Relaxed point defects in SrPr2O4 (Pnma)

Each is one defect in a periodic cell, named by the atoms that it adds and removes. Nearby atoms may have rearranged, and its site needn't be the most stable one. Unless it was free, the lattice is the bulk crystal's, which may come from another functional.

Sr in place of one O atom (O47Pr24Sr13, charge -4), loosely relaxed in r2SCAN:
84
Lattice="10.1199 0 0 0 10.9135 0 0 0 12.3515" pbc="T T T"
O 1.506 6.377 0.112
O 4.462 2.779 1.112
Pr 9.222 2.786 1.102
O 4.46 6.365 1.081
O 4.457 9.946 1.109
Pr 9.216 9.94 1.102
Pr 6.295 0.91 1.286
Pr 6.139 4.487 1.281
Pr 6.132 8.241 1.282
Pr 9.522 6.365 1.52
Sr 2.556 8.259 1.748
Sr 2.828 0.915 1.834
Sr 2.567 4.484 1.756
O 7.396 6.367 2.434
O 0.073 4.445 2.615
O 0.073 8.289 2.615
O 7.557 2.575 2.694
O 7.563 10.164 2.698
Sr 9.647 0.908 3.209
O 5.105 0.91 3.574
O 2.242 2.592 3.634
O 5.266 4.487 3.562
O 5.274 8.246 3.566
O 2.241 10.145 3.632
O 2.279 6.36 3.748
Sr 7.742 4.501 4.289
Sr 7.75 8.229 4.286
Pr 4.444 6.369 4.603
Pr 4.332 2.757 4.71
Pr 4.332 9.977 4.705
Sr 7.276 0.909 4.767
Pr 1.041 4.431 4.852
Pr 1.044 8.3 4.856
O 9.515 6.373 5.068
O 9.452 2.531 5.155
O 9.458 10.203 5.156
Pr 1.443 0.91 5.497
O 6.563 6.355 6.05
O 6.365 2.701 6.133
O 6.366 10.033 6.135
O 3.58 4.638 6.22
O 3.579 8.097 6.22
O 3.591 0.909 6.422
O 0.597 4.591 7.206
O 0.6 8.145 7.211
Pr 9.066 6.367 7.394
O 0.676 0.907 7.58
Pr 9.12 2.729 7.552
Pr 5.667 4.567 7.603
Pr 5.671 8.163 7.596
Pr 9.121 10.004 7.553
Pr 5.562 0.91 7.87
Sr 2.406 6.365 7.961
Sr 2.413 9.928 8.147
Sr 2.405 2.8 8.152
O 7.788 0.91 8.455
O 7.818 4.553 8.491
O 7.818 8.179 8.493
O 4.997 6.368 8.836
O 4.88 9.904 8.85
O 4.88 2.825 8.854
O 10.041 6.362 9.585
O 10.013 2.738 9.723
O 9.996 9.999 9.732
O 2.764 4.639 9.868
O 2.763 8.088 9.868
O 2.804 0.911 9.972
Sr 7.449 2.728 10.537
Sr 7.504 6.364 10.472
Sr 7.446 10.001 10.539
Pr 0.656 8.155 10.842
Pr 0.659 4.578 10.852
Pr 0.681 0.909 11.011
Pr 4.011 2.756 11.114
Pr 4.05 6.366 11.056
Pr 4.011 9.981 11.112
O 5.574 0.91 11.174
O 5.685 4.607 11.278
O 5.68 8.13 11.277
O 8.499 0.909 11.913
O 8.658 4.718 12.112
O 8.658 8.005 12.105
O 1.726 2.89 12.242
O 1.726 9.842 12.233

Sr in place of one O atom (O47Pr24Sr13, charge +3, atomic moments summing to 0.4 μB), loosely relaxed in r2SCAN:
84
Lattice="10.1199 0 0 0 10.9135 0 0 0 12.3515" pbc="T T T"
O 1.473 6.367 0.089
Pr 9.451 9.82 0.947
Pr 9.454 2.905 0.974
O 4.509 2.763 1.137
O 4.481 6.365 1.078
O 4.506 9.972 1.138
Pr 6.106 4.587 1.296
Pr 6.102 8.146 1.297
Pr 6.194 0.91 1.359
Pr 9.567 6.368 1.593
Sr 2.611 4.542 1.748
Sr 2.607 8.194 1.745
Sr 2.787 0.913 1.867
O 7.405 6.366 2.401
O 7.646 10.158 2.441
O 7.647 2.561 2.454
O 0.119 4.375 2.585
O 0.119 8.369 2.579
Sr 9.482 0.877 3.263
O 5.28 4.528 3.535
O 5.279 8.207 3.536
O 5.163 0.911 3.564
O 2.266 6.369 3.721
O 2.197 2.558 3.861
O 2.19 10.183 3.865
Sr 7.729 4.5 4.283
Sr 7.726 8.229 4.284
Pr 4.449 6.367 4.636
Pr 4.393 2.783 4.671
Pr 4.392 9.954 4.669
Pr 1.042 4.518 4.83
Pr 1.04 8.216 4.833
Sr 7.255 0.916 4.861
O 9.538 6.368 5.015
O 9.544 2.491 5.176
O 9.543 10.226 5.183
Pr 1.371 0.914 5.411
O 6.57 6.369 6.046
O 6.397 2.732 6.11
O 6.392 10.008 6.108
O 3.515 4.55 6.194
O 3.513 8.187 6.193
O 3.535 0.915 6.375
O 0.604 4.489 7.178
O 0.605 8.242 7.186
Pr 9.038 6.366 7.385
O 0.699 0.909 7.622
Pr 9.09 2.735 7.563
Pr 5.677 4.572 7.599
Pr 5.676 8.164 7.597
Pr 9.09 9.998 7.568
Pr 5.537 0.912 7.825
Sr 2.415 6.366 7.922
Sr 2.508 2.84 8.082
Sr 2.511 9.896 8.079
O 7.756 0.911 8.489
O 7.812 4.56 8.488
O 7.811 8.171 8.488
O 4.883 6.368 8.78
O 5.001 2.809 8.934
O 5.003 9.926 8.933
O 10.009 6.361 9.553
O 2.842 0.91 9.941
O 9.809 2.767 9.85
O 2.763 4.565 9.898
O 2.765 8.168 9.893
O 9.804 9.966 9.858
Sr 7.33 2.746 10.427
Sr 7.323 9.988 10.422
Sr 7.508 6.365 10.485
Pr 0.686 0.911 10.706
Pr 0.665 4.616 10.773
Pr 0.667 8.112 10.763
Pr 4.061 6.367 10.992
Pr 3.994 2.742 11.131
Pr 3.993 9.991 11.132
O 5.636 0.91 11.349
O 5.669 4.573 11.329
O 5.668 8.163 11.331
O 8.604 4.683 12.222
O 8.605 8.035 12.211
O 8.549 0.91 12.288
O 1.621 2.82 12.315
O 1.621 9.907 12.308

Sr in place of one O atom (O47Pr24Sr13, charge -1, atomic moments summing to 1.5 μB), loosely relaxed in r2SCAN:
84
Lattice="10.1199 0 0 0 10.9135 0 0 0 12.3515" pbc="T T T"
O 8.686 4.574 0.003
O 1.498 2.727 0.073
Pr 9.011 10.043 0.468
O 4.485 2.754 1.047
O 4.518 6.344 1.068
O 4.489 10.048 1.143
Pr 6.161 0.922 1.273
Pr 6.136 4.564 1.32
Pr 6.16 8.218 1.257
O 0.422 8.404 1.396
Pr 9.459 6.37 1.471
Pr 9.536 2.757 1.557
Sr 2.698 0.925 1.744
Sr 2.642 4.557 1.828
Sr 2.781 8.154 1.835
O 7.644 9.926 2.437
O 7.415 2.788 2.472
O 7.418 6.372 2.523
O 0.12 4.595 2.75
Sr 10.029 9.856 3.16
O 5.259 0.929 3.531
O 5.148 4.562 3.499
O 5.199 8.188 3.534
O 2.277 2.674 3.639
O 2.276 6.474 3.68
O 2.213 9.984 3.783
Sr 7.753 4.574 4.341
Sr 7.623 0.987 4.457
Sr 7.541 8.136 4.513
Pr 4.405 10.03 4.624
Pr 4.395 2.753 4.651
Pr 4.393 6.35 4.676
Pr 1.111 4.578 4.97
Pr 1.168 1.12 5.152
O 9.502 2.707 5.163
O 9.512 6.51 5.193
Pr 1.231 8.019 5.247
O 9.45 10.064 5.379
O 6.51 2.742 6.044
O 6.477 6.396 6.039
O 6.419 10.005 6.04
O 3.528 0.884 6.236
O 3.605 4.543 6.238
O 3.523 8.258 6.272
O 0.595 4.583 7.362
O 0.66 0.853 7.515
Pr 9.091 2.771 7.531
O 0.681 8.293 7.507
Pr 5.641 0.948 7.591
Pr 5.68 4.572 7.608
Pr 9.129 6.389 7.579
Pr 5.62 8.18 7.604
Pr 9.125 10.023 7.675
Sr 2.451 2.797 7.993
Sr 2.546 10.036 8.032
Sr 2.434 6.354 8.074
O 7.77 0.937 8.516
O 7.824 4.591 8.509
O 7.755 8.183 8.51
O 4.966 2.766 8.806
O 4.905 6.365 8.808
O 4.971 10.025 8.832
O 9.897 2.783 9.731
O 2.787 0.982 9.839
O 9.948 6.442 9.821
O 2.741 4.527 9.915
O 2.734 8.205 9.97
Sr 7.078 9.988 10.304
O 9.573 9.985 10.297
Sr 7.463 2.752 10.523
Sr 7.428 6.391 10.505
Pr 0.716 0.994 10.788
Pr 0.622 4.565 10.886
Pr 4.039 2.762 11.028
Pr 4.005 6.348 11.076
Pr 0.76 8.146 11.072
Pr 3.965 10.054 11.118
O 5.601 0.984 11.273
O 5.702 4.555 11.306
O 5.508 8.17 11.272
O 1.842 10.23 12.133
O 8.47 1.304 12.267
O 1.707 6.226 12.338
O 8.238 7.856 12.26

Sr in place of one O atom (O47Pr24Sr13, charge -3, atomic moments summing to 2.6 μB), loosely relaxed in r2SCAN:
84
Lattice="10.1199 0 0 0 10.9135 0 0 0 12.3515" pbc="T T T"
O 8.658 4.607 0.001
O 1.726 6.21 0.007
O 1.546 2.748 0.051
Pr 9.051 10.083 0.468
O 4.502 2.757 1.051
O 4.531 6.338 1.068
O 4.506 10.036 1.096
Pr 6.201 0.896 1.277
Pr 6.148 4.545 1.314
Pr 6.168 8.216 1.262
O 0.428 8.381 1.41
Pr 9.539 2.707 1.546
Pr 9.444 6.369 1.493
Sr 2.708 0.902 1.742
Sr 2.648 4.547 1.829
Sr 2.788 8.16 1.852
O 7.417 2.799 2.499
O 7.405 6.361 2.538
O 7.62 9.785 2.484
O 0.13 4.576 2.727
Sr 10.001 9.842 3.159
O 5.244 0.889 3.538
O 5.151 4.557 3.503
O 5.144 8.209 3.543
O 2.285 2.675 3.63
O 2.232 10.007 3.59
O 2.283 6.458 3.677
Sr 7.743 4.563 4.35
Sr 7.613 0.964 4.457
Sr 7.516 8.162 4.522
Pr 4.389 2.734 4.64
Pr 4.386 6.352 4.678
Pr 4.318 10.028 4.685
Pr 1.098 4.574 4.955
Pr 1.187 1.05 5.172
O 9.497 2.716 5.167
O 9.498 6.509 5.186
Pr 1.255 8.078 5.274
O 9.362 10.06 5.369
O 6.52 2.749 6.047
O 6.474 6.392 6.048
O 6.375 9.999 6.054
O 3.602 4.535 6.234
O 3.576 0.964 6.268
O 3.562 8.175 6.304
O 0.6 4.593 7.341
Pr 9.095 2.77 7.519
O 0.664 8.238 7.547
O 0.639 0.907 7.572
Pr 5.645 0.953 7.598
Pr 5.675 4.574 7.601
Pr 9.133 6.39 7.571
Pr 5.625 8.179 7.622
Pr 9.165 10.021 7.69
Sr 2.456 2.804 7.986
Sr 2.531 10.041 8.007
Sr 2.433 6.365 8.079
O 7.783 0.933 8.509
O 7.813 4.598 8.5
O 7.766 8.192 8.513
O 4.986 2.775 8.822
O 4.913 6.356 8.82
O 4.968 10.03 8.833
O 9.9 2.835 9.716
O 2.791 1.005 9.834
O 9.926 6.428 9.834
O 2.743 4.534 9.905
O 2.734 8.193 9.984
Sr 7.088 10.007 10.322
O 9.577 10.001 10.264
Sr 7.462 2.79 10.511
Sr 7.435 6.395 10.511
Pr 0.689 1.021 10.773
Pr 0.632 4.576 10.913
Pr 4.034 2.756 11.041
Pr 4.001 6.354 11.085
Pr 0.73 8.154 11.118
Pr 3.942 10.052 11.097
O 5.604 0.975 11.267
O 5.698 4.563 11.301
O 5.525 8.172 11.256
O 1.816 10.232 12.111
O 8.538 1.388 12.159
O 8.26 7.863 12.247

Pr in place of one O atom (O47Pr25Sr12, charge +1, atomic moments summing to 1.1 μB), loosely relaxed in r2SCAN:
84
Lattice="10.1199 0 0 0 10.9135 0 0 0 12.3515" pbc="T T T"
O 1.508 2.836 0.107
O 1.434 6.364 0.063
O 1.511 9.899 0.103
O 4.439 6.361 1.083
Pr 6.106 4.567 1.335
Pr 6.105 8.165 1.332
O 4.349 2.706 1.401
Pr 9.473 6.367 1.436
O 4.35 10.025 1.393
Pr 5.988 0.908 1.524
Pr 9.528 2.738 1.469
Pr 9.526 9.995 1.466
Sr 2.456 0.906 1.81
Sr 2.554 4.655 1.88
Sr 2.558 8.079 1.878
O 7.371 2.716 2.342
O 7.345 6.367 2.312
O 7.371 10.014 2.343
O 0.031 0.909 2.723
O 0.075 4.583 2.673
O 0.079 8.152 2.669
O 5.286 4.623 3.559
O 5.277 8.109 3.552
O 2.223 2.749 3.707
O 2.224 9.985 3.707
O 2.295 6.368 3.784
O 5.519 0.909 3.989
Sr 7.983 0.911 4.194
Sr 7.71 4.554 4.339
Sr 7.705 8.179 4.339
Pr 4.339 2.815 4.494
Pr 4.34 9.916 4.498
Pr 4.417 6.366 4.747
Pr 1.094 0.91 4.943
Pr 0.991 4.565 4.884
Pr 0.989 8.169 4.88
O 9.464 6.367 5.127
O 9.564 2.728 5.164
O 9.561 10.006 5.164
O 3.37 0.906 6.017
O 6.713 2.917 6.034
O 6.704 9.81 6.034
O 6.532 6.366 6.137
O 3.493 4.526 6.178
O 3.499 8.207 6.183
Pr 5.778 0.91 6.771
O 0.546 4.595 7.248
O 0.548 8.139 7.246
O 0.556 0.908 7.296
Pr 8.996 2.729 7.483
Pr 9 6.368 7.471
Pr 8.997 10.002 7.483
Pr 5.667 4.546 7.631
Pr 5.664 8.187 7.636
Sr 2.354 2.833 7.845
Sr 2.356 9.899 7.849
Sr 2.375 6.365 8.013
O 4.729 2.584 8.344
O 7.532 0.909 8.399
O 4.733 10.149 8.365
O 7.753 4.528 8.625
O 7.754 8.205 8.625
O 4.945 6.364 8.868
O 9.94 2.702 9.705
O 9.855 6.367 9.701
O 9.943 10.028 9.704
Pr 4.935 0.918 9.758
O 2.683 4.576 9.901
O 2.683 8.155 9.899
Sr 7.361 6.363 10.478
Sr 7.613 2.813 10.671
Sr 7.61 9.914 10.664
Pr 0.68 0.909 10.779
Pr 0.544 4.585 10.817
Pr 0.546 8.147 10.819
Pr 3.953 6.366 11.082
O 5.656 4.467 11.322
O 5.656 8.254 11.321
Pr 3.689 3.075 11.501
Pr 3.694 9.662 11.491
O 6.229 0.901 11.587
O 9.026 0.912 12.223
O 8.613 4.524 12.255
O 8.612 8.211 12.256

Pr in place of one O atom (O47Pr25Sr12, charge +3), loosely relaxed in r2SCAN:
84
Lattice="10.1199 0 0 0 10.9135 0 0 0 12.3515" pbc="T T T"
O 1.506 2.725 0.048
O 1.507 10.008 0.049
O 1.486 6.366 0.057
O 4.373 6.366 1.105
O 4.33 2.744 1.291
O 4.33 9.987 1.291
Pr 5.951 0.911 1.39
Pr 9.443 2.743 1.353
Pr 6.074 4.577 1.389
Pr 9.464 6.366 1.44
Pr 6.075 8.155 1.389
Pr 9.443 9.99 1.354
Sr 2.457 0.909 1.853
Sr 2.579 4.612 1.892
Sr 2.58 8.118 1.892
O 7.328 2.698 2.288
O 7.328 10.035 2.288
O 7.345 6.366 2.368
O 10.114 0.91 2.614
O 0.114 4.521 2.572
O 0.115 8.211 2.571
O 5.216 4.573 3.615
O 5.215 8.158 3.614
O 5.381 0.91 3.758
O 2.287 6.366 3.801
O 2.28 2.695 3.86
O 2.28 10.038 3.859
Sr 7.874 0.91 4.089
Sr 7.68 4.561 4.356
Sr 7.679 8.169 4.356
Pr 4.411 2.77 4.689
Pr 4.411 9.962 4.688
Pr 0.957 4.56 4.8
Pr 4.403 6.365 4.783
Pr 0.956 8.173 4.798
Pr 0.97 0.91 4.865
O 9.496 2.734 5.113
O 9.44 6.366 5.057
O 9.493 9.999 5.113
O 6.677 2.9 6.039
O 6.674 9.828 6.039
O 6.566 6.364 6.167
O 3.577 4.543 6.347
O 3.577 8.191 6.347
O 3.806 0.909 6.582
Pr 6.22 0.906 7.038
O 0.574 4.615 7.142
O 0.571 8.117 7.141
O 0.678 0.907 7.193
Pr 9.014 6.366 7.444
Pr 9.103 2.771 7.462
Pr 9.099 9.96 7.461
Pr 5.691 4.574 7.673
Pr 5.69 8.156 7.673
Sr 2.203 3.061 7.932
Sr 2.198 9.671 7.931
Sr 2.368 6.365 8.042
O 7.894 0.912 8.585
O 7.84 4.525 8.619
O 7.839 8.205 8.615
Pr 4.102 0.906 8.974
O 5.212 2.743 8.994
O 5.079 6.365 8.96
O 5.229 9.993 8.992
O 0.152 2.759 9.514
O 0.145 9.972 9.516
O 10.07 6.367 9.594
O 2.743 4.564 9.948
O 2.745 8.171 9.946
Sr 7.306 2.76 10.474
Sr 7.425 6.366 10.517
Sr 7.312 9.97 10.474
Pr 0.479 0.909 10.762
Pr 0.55 4.578 10.851
Pr 0.552 8.154 10.854
Pr 3.984 6.366 11.08
O 5.233 0.91 11.349
Pr 3.829 2.91 11.404
O 5.572 4.509 11.437
O 5.572 8.223 11.437
Pr 3.83 9.824 11.405
O 8.586 0.909 12.083
O 8.597 4.562 12.191
O 8.597 8.171 12.192

Pr in place of one O atom (O47Pr25Sr12, charge +5), loosely relaxed in r2SCAN:
84
Lattice="10.1199 0 0 0 10.9135 0 0 0 12.3515" pbc="T T T"
O 1.473 6.365 0.148
O 1.48 2.807 0.172
O 1.479 9.927 0.173
O 4.51 6.366 0.882
O 4.459 2.84 1.245
Pr 6.242 4.63 1.17
Pr 6.244 8.102 1.168
O 4.459 9.892 1.245
Pr 6.129 0.91 1.315
Pr 9.411 2.751 1.486
Pr 9.41 9.981 1.488
Sr 2.651 4.651 1.657
Pr 9.72 6.365 1.694
Sr 2.651 8.081 1.658
Sr 2.644 0.909 1.939
O 7.568 6.366 2.218
O 0.255 0.909 2.452
O 7.259 2.711 2.523
O 7.257 10.021 2.526
O 0.202 4.421 2.775
O 0.203 8.31 2.773
O 5.509 4.934 3.387
O 5.509 7.795 3.383
O 4.969 0.911 3.47
O 2.343 6.366 3.744
Pr 4.688 3.087 4.059
Pr 4.693 9.646 4.052
O 2.392 2.394 4.233
O 2.393 10.336 4.224
Sr 7.873 4.657 4.26
Sr 7.872 8.073 4.262
Sr 7.289 0.91 4.569
Pr 0.428 0.911 4.692
Pr 4.433 6.367 4.832
Pr 1.208 4.518 4.96
Pr 1.207 8.217 4.96
O 9.622 6.366 5.1
O 9.22 2.718 5.282
O 9.224 10.012 5.281
Pr 3.445 0.901 5.697
O 5.841 2.419 6.01
O 3.546 4.459 6.008
O 3.547 8.28 6.004
O 5.841 10.314 6.008
O 6.655 6.369 6.146
O 1.556 0.906 6.905
O 0.61 4.57 7.26
O 0.611 8.161 7.26
Pr 8.953 6.367 7.379
Pr 9.13 2.845 7.633
Pr 5.53 4.476 7.573
Pr 5.532 8.258 7.572
Pr 9.132 9.887 7.633
Pr 5.824 0.91 7.983
Sr 2.211 6.366 8.142
Sr 2.271 2.877 8.336
Sr 2.271 9.855 8.34
O 7.739 4.445 8.443
O 7.74 8.288 8.444
O 7.962 0.909 8.629
O 4.692 6.368 8.562
O 4.701 2.7 8.795
O 4.701 10.034 8.794
O 0.075 2.691 9.692
O 9.912 6.367 9.696
O 0.075 10.041 9.694
O 2.716 4.576 10.095
O 2.717 8.157 10.097
O 2.75 0.909 10.204
Sr 7.525 6.366 10.468
Sr 7.505 2.741 10.619
Sr 7.506 9.992 10.619
Pr 4.09 6.366 10.924
Pr 0.575 4.576 10.976
Pr 0.575 8.156 10.978
Pr 0.65 0.91 11.092
Pr 4.002 2.749 11.145
Pr 4.003 9.984 11.146
O 5.734 4.51 11.167
O 5.734 8.223 11.166
O 5.667 0.91 11.304
O 8.513 0.909 12.332
O 8.592 4.47 12.286
O 8.591 8.259 12.288

Pr in place of one O atom (O47Pr25Sr12, charge -1, atomic moments summing to 1.2 μB), loosely relaxed in r2SCAN:
84
Lattice="10.1199 0 0 0 10.9135 0 0 0 12.3515" pbc="T T T"
O 1.466 2.817 0.12
O 1.397 6.352 0.079
O 1.463 9.922 0.135
O 4.439 6.372 1.161
Pr 6.085 4.566 1.347
O 4.358 2.734 1.45
Pr 9.504 2.729 1.44
Pr 9.462 6.362 1.428
Pr 6.099 8.164 1.358
Pr 5.946 0.91 1.478
O 4.363 9.99 1.455
Pr 9.516 9.998 1.46
Sr 2.468 0.911 1.74
Sr 2.533 4.631 1.847
Sr 2.537 8.086 1.857
O 7.359 2.704 2.342
O 7.343 6.361 2.328
O 7.361 10.027 2.345
O 0.031 0.915 2.718
O 0.038 4.573 2.685
O 0.045 8.143 2.691
O 5.327 4.62 3.597
O 5.329 8.12 3.608
O 2.224 2.762 3.706
O 2.228 9.974 3.709
O 2.293 6.362 3.782
O 5.525 0.907 3.963
Sr 7.963 0.909 4.194
Sr 7.725 4.546 4.336
Sr 7.725 8.186 4.346
Pr 4.354 2.798 4.484
Pr 4.351 9.936 4.501
Pr 4.423 6.364 4.737
Pr 1.107 0.91 4.921
Pr 0.998 4.564 4.874
Pr 1.004 8.166 4.88
O 9.463 6.363 5.137
O 9.571 2.727 5.159
O 9.573 10.003 5.154
O 3.37 0.933 5.973
O 6.723 2.926 6.029
O 6.738 9.818 6.035
O 6.534 6.371 6.145
O 3.51 4.535 6.183
O 3.488 8.186 6.174
Pr 5.787 0.916 6.869
O 0.549 4.598 7.239
O 0.54 8.128 7.233
O 0.578 0.909 7.271
Pr 9.017 2.724 7.481
Pr 8.996 6.366 7.482
Pr 9.007 10.007 7.478
Pr 5.658 4.539 7.635
Pr 5.656 8.197 7.633
Sr 2.362 2.831 7.855
Sr 2.336 9.882 7.873
Sr 2.389 6.363 8.009
O 4.76 2.549 8.333
O 4.728 10.188 8.27
O 7.617 0.909 8.366
O 7.759 4.524 8.609
O 7.752 8.213 8.611
O 4.961 6.369 8.874
O 9.946 2.69 9.708
O 9.847 6.374 9.719
O 9.955 10.034 9.704
O 2.67 4.616 9.841
O 2.669 8.107 9.823
Pr 4.715 0.878 9.87
Sr 7.352 6.383 10.487
Sr 7.589 2.799 10.632
Sr 7.616 9.968 10.659
Pr 0.756 0.906 10.821
Pr 0.56 4.571 10.817
Pr 0.576 8.159 10.833
Pr 3.931 6.369 11.118
O 5.692 4.513 11.327
O 5.699 8.233 11.343
O 6.236 0.943 11.538
Pr 3.707 3.111 11.453
Pr 3.703 9.601 11.493
O 8.988 0.892 12.227
O 8.613 4.523 12.249
O 8.617 8.21 12.257

Pr in place of one O atom (O47Pr25Sr12, charge -3), relaxed in r2SCAN:
84
Lattice="10.1199 0 0 0 10.9135 0 0 0 12.3515" pbc="T T T"
O 1.442 2.73 0.123
O 1.375 6.412 0.079
O 1.457 9.848 0.182
O 4.287 6.57 1.082
Pr 5.984 4.416 1.188
Pr 6.075 8.117 1.329
Pr 5.871 0.864 1.423
Pr 9.391 2.7 1.363
Pr 9.432 6.329 1.408
Pr 9.455 9.97 1.462
O 4.208 2.67 1.725
O 4.257 9.918 1.726
Sr 2.415 0.925 1.782
Sr 2.547 4.613 1.833
Sr 2.463 8.047 1.917
O 7.293 6.274 2.185
O 7.334 2.74 2.407
O 7.363 9.959 2.416
O 0.03 4.513 2.619
O 10.104 0.916 2.681
O 10.107 8.118 2.709
O 5.254 4.701 3.486
O 5.398 8.039 3.652
O 2.166 2.738 3.796
O 2.275 6.369 3.811
O 2.171 9.97 3.791
O 5.525 0.875 3.913
Sr 7.915 0.905 4.192
Sr 7.647 4.544 4.269
Sr 7.738 8.197 4.341
Pr 4.4 2.786 4.355
Pr 4.388 9.91 4.384
Pr 0.973 4.533 4.835
Pr 4.415 6.342 4.795
Pr 1.112 0.909 4.932
Pr 1.008 8.175 4.914
O 9.451 6.345 5.11
O 9.512 2.708 5.164
O 9.554 10.005 5.166
O 6.552 2.932 5.943
O 3.435 0.988 6.024
O 6.721 9.866 6.031
O 6.565 6.364 6.129
O 3.569 4.482 6.207
O 3.48 8.211 6.155
Pr 5.732 0.928 6.97
O 0.591 4.56 7.179
O 0.546 8.139 7.224
O 0.624 0.906 7.264
Pr 9.007 6.351 7.443
Pr 9.097 2.723 7.476
Pr 9.018 10.012 7.472
Pr 5.658 8.214 7.601
Pr 5.643 4.508 7.652
Sr 2.493 2.774 7.897
Sr 2.376 6.341 7.997
Sr 2.401 9.891 7.951
O 4.772 10.173 8.325
O 7.705 0.921 8.361
O 7.812 4.549 8.507
O 7.784 8.19 8.578
O 5.025 2.534 8.676
O 4.813 6.387 8.663
O 10.066 2.694 9.677
O 2.728 4.545 9.741
O 9.978 6.327 9.655
O 9.998 10.018 9.678
O 2.693 8.12 9.808
Pr 4.839 0.705 10.159
Sr 7.557 2.914 10.446
Sr 7.49 6.405 10.516
Sr 7.615 9.835 10.633
Pr 0.74 0.885 10.839
Pr 0.631 8.142 10.803
Pr 0.695 4.55 10.852
Pr 4.014 6.327 11.023
O 5.785 4.839 11.153
O 5.742 8.079 11.25
Pr 3.794 3.041 11.449
Pr 3.763 9.572 11.696
O 5.953 2.228 11.942
O 8.865 0.788 12.164
O 8.686 4.515 12.159
O 8.649 8.171 12.215

Pr in place of one O atom (O47Pr25Sr12, charge +2, atomic moments summing to 0.5 μB), relaxed in r2SCAN:
84
Lattice="10.1199 0 0 0 10.9135 0 0 0 12.3515" pbc="T T T"
O 1.541 2.776 0.088
O 1.453 6.314 0.071
O 1.495 10.025 0.074
O 4.43 6.313 1.054
Pr 6.077 8.164 1.332
O 4.369 10.067 1.337
Pr 6.109 4.587 1.366
Pr 9.472 6.361 1.445
O 4.316 2.733 1.498
Pr 9.537 2.747 1.485
Pr 9.526 9.984 1.479
Pr 6.034 0.922 1.583
Sr 2.438 0.887 1.8
Sr 2.576 8.1 1.827
Sr 2.521 4.669 1.876
O 7.342 6.393 2.305
O 7.365 9.982 2.348
O 7.395 2.729 2.375
O 0.1 8.15 2.65
O 0.004 0.906 2.72
O 0.041 4.573 2.693
O 5.227 8.09 3.516
O 5.324 4.648 3.582
O 2.164 2.746 3.68
O 2.212 9.999 3.672
O 2.292 6.339 3.77
O 5.529 0.91 4.03
Sr 8.021 0.909 4.214
Sr 7.687 8.164 4.344
Pr 4.29 2.837 4.383
Sr 7.725 4.546 4.353
Pr 4.307 9.888 4.464
Pr 4.398 6.359 4.767
Pr 0.991 4.553 4.909
Pr 0.992 8.157 4.864
Pr 1.088 0.907 4.954
O 9.47 6.36 5.143
O 9.582 2.71 5.196
O 9.565 10.001 5.164
O 3.359 0.935 5.99
O 6.697 9.807 6.034
O 6.762 2.898 6.056
O 3.477 4.482 6.147
O 6.524 6.366 6.139
O 3.476 8.227 6.145
Pr 5.712 0.925 6.601
O 0.545 8.136 7.234
O 0.558 0.895 7.337
O 0.557 4.57 7.29
Pr 8.994 2.724 7.509
Pr 9.019 6.365 7.487
Pr 8.996 9.983 7.479
Pr 5.676 4.538 7.61
Pr 5.659 8.184 7.631
Sr 2.396 2.775 7.868
Sr 2.339 9.894 7.863
Sr 2.367 6.361 8.018
O 4.748 2.555 8.344
O 7.498 0.869 8.4
O 4.667 10.11 8.382
O 7.743 8.198 8.644
O 7.739 4.54 8.655
O 4.907 6.349 8.825
Pr 5.392 0.874 9.566
O 9.874 2.707 9.748
O 9.925 6.383 9.706
O 9.933 9.981 9.725
O 2.723 8.173 9.848
O 2.758 4.514 10.024
Sr 7.409 6.372 10.481
Sr 7.681 9.811 10.709
Pr 0.588 0.896 10.804
Sr 7.595 2.934 10.758
Pr 0.583 4.568 10.811
Pr 0.642 8.139 10.87
Pr 3.979 6.391 11.056
O 5.682 8.303 11.292
O 5.63 4.506 11.351
Pr 3.772 9.729 11.379
Pr 3.789 2.941 11.507
O 5.774 1.314 11.694
O 8.821 0.88 12.2
O 8.647 8.193 12.24
O 8.637 4.539 12.262
